Relaxed crystal structures

Sm2MgPtO6 (P21/c), relaxed in r2SCAN:
{"group": "P2_1/c", "cell": {"a": 5.395, "b": 5.701, "c": 9.416, "beta": 124.64}, "sites": [["Sm", "4e", 0.268, 0.067, 0.7495], ["Mg", "2a", 0, 0, 0], ["Pt", "2d", 0.5, 0, 0.5], ["O", "4e", 0.1473, 0.0342, 0.2517], ["O", "4e", 0.2497, 0.6977, 0.0529], ["O", "4e", 0.3627, 0.2018, 0.0538]]}

Sr2LuPaO6 (P21/c), relaxed in r2SCAN:
{"group": "P2_1/c", "cell": {"a": 5.94, "b": 6.063, "c": 10.352, "beta": 125.18}, "sites": [["Sr", "4e", 0.261, 0.0433, 0.7495], ["Lu", "2a", 0, 0, 0], ["Pa", "2d", 0.5, 0, 0.5], ["O", "4e", 0.1542, 0.0358, 0.2523], ["O", "4e", 0.257, 0.7022, 0.0509], ["O", "4e", 0.3516, 0.208, 0.0536]]}

Pb2MgUO6 (P21/c), relaxed in r2SCAN:
{"group": "P2_1/c", "cell": {"a": 5.784, "b": 5.813, "c": 10.135, "beta": 124.03}, "sites": [["Pb", "4e", 0.2256, 0.0373, 0.7414], ["Mg", "2a", 0, 0, 0], ["U", "2d", 0.5, 0, 0.5], ["O", "4e", 0.1831, 0.0218, 0.2481], ["O", "4e", 0.2226, 0.7, 0.0196], ["O", "4e", 0.3253, 0.2154, 0.028]]}

LiSm2OsO6 (P21/c), relaxed in r2SCAN:
{"group": "P2_1/c", "cell": {"a": 5.367, "b": 5.762, "c": 9.295, "beta": 124.53}, "sites": [["Li", "2a", 0, 0, 0], ["Sm", "4e", 0.2301, 0.0739, 0.7487], ["Os", "2d", 0.5, 0, 0.5], ["O", "4e", 0.1505, 0.1835, 0.4499], ["O", "4e", 0.2669, 0.7097, 0.4442], ["O", "4e", 0.3598, 0.0347, 0.2552]]}

Ho2MgGeO6 (P21/c), relaxed in r2SCAN:
{"group": "P2_1/c", "cell": {"a": 5.22, "b": 5.506, "c": 9.138, "beta": 124.69}, "sites": [["Ho", "4e", 0.2308, 0.0668, 0.7492], ["Mg", "2a", 0, 0, 0], ["Ge", "2d", 0.5, 0, 0.5], ["O", "4e", 0.1537, 0.1869, 0.4476], ["O", "4e", 0.2584, 0.7087, 0.4419], ["O", "4e", 0.3677, 0.0369, 0.2606]]}
